Relaxed structures from a DFT study of HCOOH adsorbed on Mo(110) precovered with 2.7 CH2CHCH2 per nm²

They can include metastable forms and reference structures, such as a clean host or a free molecule. Learned potentials proposed many of the starting structures, and made any amorphous part.

A slab (C10H17Mo64O2), relaxed in rev-vdW-DF2 with the first 32 atoms held:
93
Lattice="10.9074 0 0 -3.6358 10.2836 0 0 0 22.5" pbc="T T F"
Mo 0 0 6
Mo 2.727 0 6
Mo 5.454 0 6
Mo 8.181 0 6
Mo -0.909 2.571 6
Mo 1.818 2.571 6
Mo 4.545 2.571 6
Mo 7.272 2.571 6
Mo -1.818 5.142 6
Mo 0.909 5.142 6
Mo 3.636 5.142 6
Mo 6.363 5.142 6
Mo -2.727 7.713 6
Mo 0 7.713 6
Mo 2.727 7.713 6
Mo 5.454 7.713 6
Mo 0.909 1.285 8.226
Mo 3.636 1.285 8.226
Mo 6.363 1.285 8.226
Mo 9.089 1.285 8.226
Mo 0 3.856 8.226
Mo 2.727 3.856 8.226
Mo 5.454 3.856 8.226
Mo 8.181 3.856 8.226
Mo -0.909 6.427 8.226
Mo 1.818 6.427 8.226
Mo 4.545 6.427 8.226
Mo 7.272 6.427 8.226
Mo -1.818 8.998 8.226
Mo 0.909 8.998 8.226
Mo 3.636 8.998 8.226
Mo 6.363 8.998 8.226
Mo 1.822 2.588 10.45
Mo 9.091 5.127 10.419
Mo 3.606 5.171 10.445
Mo 1.832 10.282 10.424
Mo 7.276 10.268 10.44
Mo 2.716 -0.001 10.491
Mo 8.184 0 10.467
Mo -0.9 2.558 10.494
Mo 4.547 2.58 10.467
Mo 7.273 2.555 10.454
Mo 6.348 5.145 10.477
Mo 0.901 5.155 10.487
Mo -2.726 7.709 10.473
Mo -0.006 7.704 10.485
Mo 2.727 7.708 10.498
Mo 5.443 7.724 10.47
Mo 3.692 1.307 12.573
Mo 6.409 1.32 12.637
Mo 9.176 1.259 12.643
Mo -0.069 3.813 12.579
Mo 2.654 3.85 12.634
Mo 5.396 3.884 12.576
Mo -0.956 6.441 12.643
Mo 7.328 6.427 12.588
Mo 3.569 9.033 12.632
Mo 6.345 8.987 12.614
Mo 0.936 9.124 12.629
Mo 8.124 3.863 12.707
Mo 1.79 6.367 12.702
Mo 4.533 6.428 12.73
Mo -1.746 8.97 12.744
Mo 0.942 1.184 12.782
C 2.481 2.159 14.363
C 6.684 2.978 14.37
O 0.236 6.601 14.372
C 6.074 7.33 14.368
C 9.171 2.916 14.492
C -0.383 7.842 14.542
H 6.593 1.858 14.639
C 3.602 7.454 14.566
H 6.145 8.443 14.633
H 3.425 1.602 14.688
H 9.176 1.794 14.698
H 2.572 3.22 14.739
H 3.661 8.579 14.738
C 1.285 0.035 14.787
H 5.78 3.495 14.785
C 7.928 3.592 14.846
H 6.981 6.818 14.787
O 0.657 8.854 14.816
C 1.253 1.5 14.87
H -0.827 3.356 14.942
C 4.829 6.732 14.865
H 2.709 7.041 15.063
H -1.369 9.919 15.078
H -3.18 9.825 15.303
H -1.042 7.818 15.428
H 1.365 8.448 15.363
H 0.606 2.018 15.581
H 7.908 4.414 15.566
H 4.851 5.918 15.593

A slab (C10H17Mo64O2), relaxed in rev-vdW-DF2 with the first 32 atoms held:
93
Lattice="10.9074 0 0 -3.6358 10.2836 0 0 0 22.5" pbc="T T F"
Mo 0 0 6
Mo 2.727 0 6
Mo 5.454 0 6
Mo 8.181 0 6
Mo -0.909 2.571 6
Mo 1.818 2.571 6
Mo 4.545 2.571 6
Mo 7.272 2.571 6
Mo -1.818 5.142 6
Mo 0.909 5.142 6
Mo 3.636 5.142 6
Mo 6.363 5.142 6
Mo -2.727 7.713 6
Mo 0 7.713 6
Mo 2.727 7.713 6
Mo 5.454 7.713 6
Mo 0.909 1.285 8.226
Mo 3.636 1.285 8.226
Mo 6.363 1.285 8.226
Mo 9.089 1.285 8.226
Mo 0 3.856 8.226
Mo 2.727 3.856 8.226
Mo 5.454 3.856 8.226
Mo 8.181 3.856 8.226
Mo -0.909 6.427 8.226
Mo 1.818 6.427 8.226
Mo 4.545 6.427 8.226
Mo 7.272 6.427 8.226
Mo -1.818 8.998 8.226
Mo 0.909 8.998 8.226
Mo 3.636 8.998 8.226
Mo 6.363 8.998 8.226
Mo 4.567 2.6 10.404
Mo 8.187 7.686 10.441
Mo 0.004 0.012 10.485
Mo 2.729 0.001 10.498
Mo 5.443 0.006 10.481
Mo 8.161 0.002 10.464
Mo 1.828 2.548 10.454
Mo -0.894 2.57 10.478
Mo 7.277 2.561 10.454
Mo 0.902 5.144 10.477
Mo 3.63 5.143 10.463
Mo 9.089 5.135 10.462
Mo 6.355 5.159 10.468
Mo -0.012 7.735 10.456
Mo 2.709 7.706 10.473
Mo 5.442 7.715 10.45
Mo 3.699 1.351 12.619
Mo 0.06 3.781 12.6
Mo 2.74 3.876 12.626
Mo 5.535 3.872 12.628
Mo 8.23 3.891 12.603
Mo 1.755 6.503 12.596
Mo 7.25 6.511 12.615
Mo 6.34 8.944 12.556
Mo -1.835 8.993 12.62
Mo 3.607 9.03 12.627
Mo 9.076 1.224 12.749
Mo 0.891 1.261 12.698
Mo 6.342 1.409 12.653
Mo -0.913 6.418 12.717
Mo 0.958 8.998 12.729
Mo 4.516 6.375 12.751
O 1.774 0.085 14.325
C -1.207 4.708 14.364
C 2.939 5.536 14.357
C 5.119 9.717 14.363
C 3.102 0.507 14.562
C 7.698 1.631 14.63
H 8.677 4.279 14.63
H 2.753 4.421 14.609
C 5.354 5.182 14.629
C -2.147 6.998 14.574
H 4.102 9.222 14.615
H 6.705 1.091 14.749
H 5.135 4.069 14.723
H 7.732 6.578 14.745
H -0.422 4.014 14.774
H 2.067 6.114 14.765
H 5.919 9.043 14.769
O 0.314 9.592 14.812
C 8.841 0.792 14.9
C 4.208 6.018 14.898
C -1.054 6.08 14.861
H -2.111 7.983 15.059
H 7.658 2.591 15.155
H 6.267 5.427 15.177
H -0.178 8.947 15.365
H 3.132 1.111 15.487
H 9.607 1.058 15.633
H -0.266 6.322 15.579
H 4.24 6.83 15.629

A slab (C10H17Mo64O2), relaxed in rev-vdW-DF2 with the first 32 atoms held:
93
Lattice="10.9074 0 0 -3.6358 10.2836 0 0 0 22.5" pbc="T T F"
Mo 0 0 6
Mo 2.727 0 6
Mo 5.454 0 6
Mo 8.181 0 6
Mo -0.909 2.571 6
Mo 1.818 2.571 6
Mo 4.545 2.571 6
Mo 7.272 2.571 6
Mo -1.818 5.142 6
Mo 0.909 5.142 6
Mo 3.636 5.142 6
Mo 6.363 5.142 6
Mo -2.727 7.713 6
Mo 0 7.713 6
Mo 2.727 7.713 6
Mo 5.454 7.713 6
Mo 0.909 1.285 8.226
Mo 3.636 1.285 8.226
Mo 6.363 1.285 8.226
Mo 9.089 1.285 8.226
Mo 0 3.856 8.226
Mo 2.727 3.856 8.226
Mo 5.454 3.856 8.226
Mo 8.181 3.856 8.226
Mo -0.909 6.427 8.226
Mo 1.818 6.427 8.226
Mo 4.545 6.427 8.226
Mo 7.272 6.427 8.226
Mo -1.818 8.998 8.226
Mo 0.909 8.998 8.226
Mo 3.636 8.998 8.226
Mo 6.363 8.998 8.226
Mo -0.897 2.574 10.445
Mo 1.801 2.552 10.448
Mo 4.532 2.597 10.448
Mo 8.18 7.705 10.425
Mo 8.18 0.014 10.459
Mo 10.897 0.002 10.468
Mo 7.275 2.573 10.472
Mo 0.922 5.132 10.483
Mo 6.351 5.128 10.474
Mo 9.078 5.145 10.49
Mo 3.645 5.164 10.466
Mo -0.01 7.722 10.473
Mo 2.711 7.718 10.463
Mo 5.468 7.706 10.492
Mo -0.912 10.27 10.463
Mo 1.824 10.278 10.489
Mo 9.1 1.237 12.635
Mo 0.965 1.257 12.639
Mo 6.265 1.299 12.631
Mo 3.648 1.363 12.594
Mo 8.226 3.759 12.603
Mo 0.013 3.869 12.639
Mo 5.509 3.858 12.643
Mo -0.938 6.342 12.637
Mo 4.486 6.412 12.634
Mo 1.747 6.51 12.615
Mo -1.854 9.014 12.608
Mo 6.407 8.96 12.606
Mo 2.746 3.873 12.726
Mo 0.887 8.969 12.716
Mo 3.643 9.021 12.709
Mo 7.257 6.445 12.766
O -0.611 9.29 14.315
C 2.526 0.319 14.38
C 7.073 4.662 14.384
C 2.873 5.574 14.394
C 5.132 9.862 14.361
C 2.662 10.041 14.537
H 8.901 0.69 14.643
H 3.419 1.019 14.627
C 1.331 3.598 14.591
H 7.95 3.946 14.626
H 1.988 6.279 14.639
C -2.241 6.573 14.635
H 6.393 0.881 14.714
H 0.453 4.308 14.721
H -1.395 5.827 14.739
H 6.148 4.209 14.827
H 3.796 6.026 14.836
C 3.871 9.292 14.849
H 6.017 9.296 14.77
C 2.624 4.209 14.878
C 7.352 6.011 14.903
H 1.753 9.681 15.045
H 1.165 2.656 15.122
H -2.018 7.511 15.151
H -2.765 10.269 15.313
O 1.679 0.511 15.494
H 3.303 3.745 15.597
H 6.683 6.471 15.633
H 3.866 8.478 15.58

A slab (C10H17Mo64O2), relaxed in rev-vdW-DF2 with the first 32 atoms held:
93
Lattice="10.9074 0 0 -3.6358 10.2836 0 0 0 22.5" pbc="T T F"
Mo 0 0 6
Mo 2.727 0 6
Mo 5.454 0 6
Mo 8.181 0 6
Mo -0.909 2.571 6
Mo 1.818 2.571 6
Mo 4.545 2.571 6
Mo 7.272 2.571 6
Mo -1.818 5.142 6
Mo 0.909 5.142 6
Mo 3.636 5.142 6
Mo 6.363 5.142 6
Mo -2.727 7.713 6
Mo 0 7.713 6
Mo 2.727 7.713 6
Mo 5.454 7.713 6
Mo 0.909 1.285 8.226
Mo 3.636 1.285 8.226
Mo 6.363 1.285 8.226
Mo 9.089 1.285 8.226
Mo 0 3.856 8.226
Mo 2.727 3.856 8.226
Mo 5.454 3.856 8.226
Mo 8.181 3.856 8.226
Mo -0.909 6.427 8.226
Mo 1.818 6.427 8.226
Mo 4.545 6.427 8.226
Mo 7.272 6.427 8.226
Mo -1.818 8.998 8.226
Mo 0.909 8.998 8.226
Mo 3.636 8.998 8.226
Mo 6.363 8.998 8.226
Mo 4.561 2.611 10.426
Mo 2.699 7.699 10.445
Mo 8.156 7.722 10.444
Mo 5.453 0.001 10.473
Mo 1.826 2.546 10.463
Mo -0.882 2.58 10.451
Mo 7.28 2.574 10.467
Mo 0.92 5.128 10.487
Mo 6.357 5.129 10.457
Mo 3.644 5.152 10.459
Mo 9.073 5.153 10.486
Mo -0.02 7.714 10.465
Mo 5.462 7.679 10.46
Mo -3.622 10.28 10.472
Mo -0.903 10.277 10.477
Mo 4.559 10.276 10.47
Mo 0.94 1.255 12.639
Mo 3.737 1.3 12.622
Mo 9.146 1.318 12.585
Mo 5.53 3.848 12.626
Mo 8.247 3.816 12.615
Mo 0.016 3.896 12.645
Mo -0.937 6.389 12.648
Mo 4.477 6.399 12.597
Mo 1.738 6.499 12.618
Mo -1.835 8.991 12.578
Mo 3.634 9.036 12.63
Mo 6.347 1.268 12.673
Mo 2.78 3.833 12.711
Mo 7.214 6.462 12.736
Mo 0.902 8.955 12.701
Mo 6.235 9.02 12.732
O 1.78 0.052 14.307
C 7.111 4.772 14.4
C 2.879 5.518 14.385
C 9.585 0.021 14.56
C 3.113 0.443 14.554
C 1.371 3.507 14.567
H 8.015 4.098 14.648
H 1.985 6.209 14.634
C -2.295 6.779 14.591
C 3.415 10.06 14.583
H 9.369 1.129 14.695
H 0.47 4.187 14.727
C 4.764 9.464 14.724
H 7.044 0.892 14.772
H 6.205 4.294 14.846
H 3.796 5.976 14.829
H -1.4 6.102 14.768
O 0.287 9.512 14.813
C 2.651 4.145 14.863
C 7.323 6.148 14.879
H 1.222 2.552 15.089
H -2.172 7.746 15.099
H 2.638 9.593 15.198
H 6.843 10.073 15.155
H -0.244 8.859 15.319
H 4.844 8.592 15.383
H 3.15 1.051 15.479
H 3.343 3.691 15.577
H 6.642 6.588 15.612

A slab (C10H17Mo64O2), relaxed in rev-vdW-DF2 with the first 32 atoms held:
93
Lattice="10.9074 0 0 -3.6358 10.2836 0 0 0 22.5" pbc="T T F"
Mo 0 0 6
Mo 2.727 0 6
Mo 5.454 0 6
Mo 8.181 0 6
Mo -0.909 2.571 6
Mo 1.818 2.571 6
Mo 4.545 2.571 6
Mo 7.272 2.571 6
Mo -1.818 5.142 6
Mo 0.909 5.142 6
Mo 3.636 5.142 6
Mo 6.363 5.142 6
Mo -2.727 7.713 6
Mo 0 7.713 6
Mo 2.727 7.713 6
Mo 5.454 7.713 6
Mo 0.909 1.285 8.226
Mo 3.636 1.285 8.226
Mo 6.363 1.285 8.226
Mo 9.089 1.285 8.226
Mo 0 3.856 8.226
Mo 2.727 3.856 8.226
Mo 5.454 3.856 8.226
Mo 8.181 3.856 8.226
Mo -0.909 6.427 8.226
Mo 1.818 6.427 8.226
Mo 4.545 6.427 8.226
Mo 7.272 6.427 8.226
Mo -1.818 8.998 8.226
Mo 0.909 8.998 8.226
Mo 3.636 8.998 8.226
Mo 6.363 8.998 8.226
Mo 0.001 0.011 10.443
Mo 2.712 -0.001 10.442
Mo 4.545 2.582 10.442
Mo 3.645 5.147 10.445
Mo 2.75 7.706 10.443
Mo 7.272 2.548 10.463
Mo 1.81 2.579 10.482
Mo 9.971 2.577 10.457
Mo 0.909 5.141 10.472
Mo 6.391 5.131 10.496
Mo -1.794 5.153 10.471
Mo 0.003 7.717 10.479
Mo 5.465 7.695 10.466
Mo 8.16 7.719 10.477
Mo 1.811 10.279 10.463
Mo 4.567 10.264 10.492
Mo 6.426 1.288 12.631
Mo 0.883 1.375 12.584
Mo 2.77 3.804 12.611
Mo 5.388 3.848 12.588
Mo 1.864 6.39 12.613
Mo 4.591 6.423 12.635
Mo 7.306 6.354 12.649
Mo -0.85 6.475 12.628
Mo -1.776 9.03 12.618
Mo 0.975 8.986 12.592
Mo 3.586 9.002 12.61
Mo 3.655 1.238 12.685
Mo 9.129 1.208 12.656
Mo 8.235 3.81 12.743
Mo -0.034 3.882 12.772
Mo 6.427 8.967 12.76
C 6.589 3.044 14.37
C 0.552 5.603 14.378
C 4.813 8.223 14.391
C -0.309 9.939 14.372
C 2.401 1.973 14.452
H 5.62 3.624 14.623
C 7.854 5.176 14.638
H 1.642 5.934 14.627
H 3.847 8.815 14.635
H -1.32 9.461 14.644
C 9.756 0.057 14.663
H 1.355 1.601 14.668
O 0.341 4.32 14.732
H 6.848 5.7 14.691
H 8.777 0.622 14.758
C 3.473 1.048 14.819
H 6.482 2.014 14.798
H 4.687 7.199 14.825
H 0.522 9.308 14.795
H 2.484 2.985 14.901
C 7.768 3.752 14.884
C 6 8.913 14.91
H 0.057 7.376 15.043
O -0.353 6.485 15.084
H 10.556 0.543 15.229
H 8.634 5.687 15.2
H 4.248 1.326 15.537
H 8.447 3.273 15.595
H 6.656 8.416 15.628
